Relaxed structures from a DFT study of N2 adsorbed on amorphous InGaZnO4 with 6.9 OH per nm²

They can include metastable forms and reference structures, such as a clean host or a free molecule. Learned potentials proposed many of the starting structures, and made any amorphous part.

A slab (Ga12H14In12N2O55Zn12), relaxed in r2SCAN+rVV10 with the first 49 atoms held:
107
Lattice="10.829 0 0 0.3179 10.7511 0 0 0 29" pbc="T T F"
H 6.159 1.301 5.038
H 9.985 6.903 5
O 6.706 1.677 5.732
H 1.831 8.44 5.737
O 10.09 6.826 5.95
H 6.772 5.285 6.134
O 8.868 9.608 6.05
O 2.513 8.651 6.381
H 3.297 10.146 6.561
Zn 3.717 7.121 6.902
Zn 6.086 3.032 7.03
O 6.423 4.947 6.963
O 2.601 5.678 7.016
In 7.698 0.346 7.124
Zn 0.766 6.134 7.088
Ga 9.493 8.29 7.071
O 3.888 10.652 7.162
O 5.386 7.717 7.442
O 4.489 2.702 8.114
O 0.259 7.92 8.051
O 1.716 3.176 8.243
Zn 1.709 9.127 8.236
Ga 4.83 9.322 8.173
O 7.258 2.042 8.269
In 2.622 1.39 8.402
H 9.552 5.044 8.396
O 10.501 5.272 8.447
O 8.415 7.617 8.45
O 6.345 10.305 8.376
In 3.377 4.463 8.578
In 6.727 6.307 8.645
O 9.246 10.389 8.787
O 0.994 0.127 8.881
O 3.435 8.629 9.243
In 5.629 1.426 9.6
O 8.09 4.944 9.619
O 4.987 5.459 9.582
Ga 10.218 0.599 9.681
O 9.913 2.411 9.734
Zn 8.079 2.971 9.749
In 10.23 7.105 9.838
In 7.68 9.351 9.783
In 0.573 3.853 9.89
O 3.678 0.929 10.12
O 2.184 5.177 10.183
Zn 4.381 7.154 10.381
O 6.287 7.765 10.385
O 6.467 2.804 10.964
Zn 2.419 8.977 10.968
O 0.567 8.503 10.88
O 6.587 0.077 10.97
O 1.538 2.361 11.115
O 10.4 5.538 11.213
Zn 5.675 4.576 11.292
Ga 8.678 4.978 11.434
O 8.77 8.32 11.434
O 9.962 0.344 11.521
Ga 2.892 1.193 11.861
O 3.297 7.317 11.904
Ga 7.124 7.544 12.087
Ga 10.278 9.337 12.077
O 8.907 3.299 12.194
O 7.184 5.716 12.215
In 2.304 5.428 12.279
O 3.045 10.109 12.323
In 10.752 2.18 12.443
In 6.531 1.256 12.598
O 4.259 4.606 12.658
O 4.445 1.648 12.878
Zn 4.098 8.614 13.146
O 6 8.488 13.181
O 1.632 1.341 13.449
O 0.958 4.064 13.528
Ga 4.727 3.238 13.762
O 1.341 6.578 13.849
O 10.811 9.621 13.819
O 6.595 2.934 14.011
Ga 8.395 3.346 13.998
O 7.42 0.034 14.066
Zn 1.889 10.298 14.174
H 1.867 7.277 14.293
O 9.732 2.102 14.434
O 8.377 7.908 14.414
O 9.108 4.917 14.563
Ga 7.031 9.168 14.557
Zn 9.224 0.302 14.726
O 2.916 8.701 14.733
Ga 0.199 5.348 14.753
In 1.511 2.563 15.09
Zn 10.277 8.409 15.216
O 3.62 3.17 15.272
Ga 8.463 6.386 15.486
H 3.382 8.798 15.57
H 3.698 3.949 15.838
O 10.288 6.675 15.939
O 1.414 0.675 16.006
O 6.082 9.03 16.102
O 0.952 4.273 16.192
O 9.951 10.025 16.34
H 0.642 0.428 16.532
O 7.059 6.144 16.559
H 5.982 9.861 16.574
N 3.801 5.881 16.717
H 6.615 6.998 16.672
H 0.459 4.303 17.017
H 9.299 9.947 17.041
N 3.673 6.878 17.141

A slab (Ga12H14In12N2O55Zn12), relaxed in r2SCAN+rVV10 with the first 49 atoms held:
107
Lattice="10.829 0 0 0.3179 10.7511 0 0 0 29" pbc="T T F"
H 6.159 1.301 5.038
H 9.985 6.903 5
O 6.706 1.677 5.732
H 1.831 8.44 5.737
O 10.09 6.826 5.95
H 6.772 5.285 6.134
O 8.868 9.608 6.05
O 2.513 8.651 6.381
H 3.297 10.146 6.561
Zn 3.717 7.121 6.902
Zn 6.086 3.032 7.03
O 6.423 4.947 6.963
O 2.601 5.678 7.016
In 7.698 0.346 7.124
Zn 0.766 6.134 7.088
Ga 9.493 8.29 7.071
O 3.888 10.652 7.162
O 5.386 7.717 7.442
O 4.489 2.702 8.114
O 0.259 7.92 8.051
O 1.716 3.176 8.243
Zn 1.709 9.127 8.236
Ga 4.83 9.322 8.173
O 7.258 2.042 8.269
In 2.622 1.39 8.402
H 9.552 5.044 8.396
O 10.501 5.272 8.447
O 8.415 7.617 8.45
O 6.345 10.305 8.376
In 3.377 4.463 8.578
In 6.727 6.307 8.645
O 9.246 10.389 8.787
O 0.994 0.127 8.881
O 3.435 8.629 9.243
In 5.629 1.426 9.6
O 8.09 4.944 9.619
O 4.987 5.459 9.582
Ga 10.218 0.599 9.681
O 9.913 2.411 9.734
Zn 8.079 2.971 9.749
In 10.23 7.105 9.838
In 7.68 9.351 9.783
In 0.573 3.853 9.89
O 3.678 0.929 10.12
O 2.184 5.177 10.183
Zn 4.381 7.154 10.381
O 6.287 7.765 10.385
O 6.467 2.804 10.964
Zn 2.419 8.977 10.968
O 0.567 8.504 10.876
O 6.58 0.075 10.972
O 1.536 2.362 11.135
O 10.404 5.539 11.213
Zn 5.681 4.578 11.29
Ga 8.682 4.981 11.435
O 8.771 8.317 11.437
O 9.959 0.338 11.518
Ga 2.892 1.199 11.861
O 3.297 7.323 11.902
Ga 7.123 7.547 12.082
Ga 10.282 9.331 12.085
O 8.905 3.302 12.189
O 7.188 5.72 12.215
In 2.31 5.43 12.28
O 3.043 10.117 12.318
In 10.737 2.167 12.447
In 6.529 1.255 12.602
O 4.266 4.613 12.656
O 4.436 1.657 12.886
Zn 4.106 8.618 13.137
O 6.005 8.487 13.179
O 1.6 1.322 13.478
O 0.964 4.075 13.525
Ga 4.738 3.25 13.763
O 10.833 9.6 13.817
O 1.383 6.573 13.873
O 6.599 2.94 14.005
Ga 8.398 3.359 13.996
O 7.421 0.035 14.064
Zn 1.892 10.269 14.14
H 1.891 7.277 14.322
O 9.728 2.109 14.428
O 9.116 4.936 14.543
O 8.378 7.952 14.473
Ga 7.007 9.184 14.57
Zn 9.21 0.317 14.763
Ga 0.204 5.365 14.755
O 2.976 8.745 14.76
In 1.528 2.593 15.076
O 3.636 3.199 15.28
Zn 10.252 8.455 15.282
Ga 8.468 6.396 15.488
H 3.545 8.879 15.53
H 3.703 3.997 15.822
O 10.291 6.684 15.937
O 5.905 9.059 16.018
O 1.335 0.75 16.094
O 0.951 4.283 16.195
O 9.859 10.044 16.373
O 7.032 6.105 16.509
H 6.545 6.939 16.582
N 3.742 5.922 16.735
H 6.151 9.665 16.722
H 10.668 10.44 16.729
H 1.958 0.6 16.812
H 0.429 4.286 17.002
N 3.608 6.888 17.227

A slab (Ga12H14In12N2O55Zn12), relaxed in r2SCAN+rVV10 with the first 49 atoms held:
107
Lattice="10.829 0 0 0.3179 10.7511 0 0 0 29" pbc="T T F"
H 6.159 1.301 5.038
H 9.985 6.903 5
O 6.706 1.677 5.732
H 1.831 8.44 5.737
O 10.09 6.826 5.95
H 6.772 5.285 6.134
O 8.868 9.608 6.05
O 2.513 8.651 6.381
H 3.297 10.146 6.561
Zn 3.717 7.121 6.902
Zn 6.086 3.032 7.03
O 6.423 4.947 6.963
O 2.601 5.678 7.016
In 7.698 0.346 7.124
Zn 0.766 6.134 7.088
Ga 9.493 8.29 7.071
O 3.888 10.652 7.162
O 5.386 7.717 7.442
O 4.489 2.702 8.114
O 0.259 7.92 8.051
O 1.716 3.176 8.243
Zn 1.709 9.127 8.236
Ga 4.83 9.322 8.173
O 7.258 2.042 8.269
In 2.622 1.39 8.402
H 9.552 5.044 8.396
O 10.501 5.272 8.447
O 8.415 7.617 8.45
O 6.345 10.305 8.376
In 3.377 4.463 8.578
In 6.727 6.307 8.645
O 9.246 10.389 8.787
O 0.994 0.127 8.881
O 3.435 8.629 9.243
In 5.629 1.426 9.6
O 8.09 4.944 9.619
O 4.987 5.459 9.582
Ga 10.218 0.599 9.681
O 9.913 2.411 9.734
Zn 8.079 2.971 9.749
In 10.23 7.105 9.838
In 7.68 9.351 9.783
In 0.573 3.853 9.89
O 3.678 0.929 10.12
O 2.184 5.177 10.183
Zn 4.381 7.154 10.381
O 6.287 7.765 10.385
O 6.467 2.804 10.964
Zn 2.419 8.977 10.968
O 0.568 8.502 10.88
O 6.586 0.077 10.97
O 1.539 2.359 11.115
O 10.4 5.537 11.213
Zn 5.677 4.578 11.29
Ga 8.679 4.977 11.436
O 8.771 8.32 11.435
O 9.963 0.342 11.522
Ga 2.892 1.192 11.862
O 3.296 7.318 11.902
Ga 7.124 7.547 12.088
Ga 10.28 9.335 12.079
O 8.906 3.295 12.191
O 7.184 5.718 12.213
In 2.299 5.433 12.277
O 3.044 10.109 12.325
In 10.752 2.178 12.44
In 6.531 1.258 12.596
O 4.257 4.611 12.654
O 4.443 1.652 12.882
Zn 4.097 8.613 13.148
O 5.999 8.493 13.178
O 1.633 1.34 13.452
O 0.962 4.068 13.526
Ga 4.729 3.246 13.756
O 1.323 6.592 13.836
O 10.813 9.619 13.822
O 6.595 2.939 14.005
Ga 8.398 3.347 13.998
O 7.42 0.041 14.068
Zn 1.896 10.297 14.183
H 1.859 7.277 14.289
O 9.737 2.103 14.432
O 8.367 7.915 14.422
O 9.113 4.926 14.535
Ga 7.021 9.177 14.56
Zn 9.231 0.299 14.715
Ga 0.195 5.356 14.746
O 2.918 8.693 14.736
In 1.5 2.568 15.088
Zn 10.266 8.41 15.222
O 3.622 3.186 15.273
Ga 8.452 6.38 15.473
H 3.401 8.775 15.566
H 3.696 3.957 15.847
O 10.273 6.673 15.94
O 1.41 0.682 16.009
O 6.049 9.057 16.09
O 0.959 4.286 16.184
O 9.943 10.032 16.341
H 0.638 0.436 16.536
O 7.035 6.082 16.515
H 6.56 6.916 16.643
H 6.033 9.874 16.596
N 7.515 2.351 16.878
H 0.478 4.328 17.015
H 9.282 9.953 17.034
N 6.917 1.475 17.142
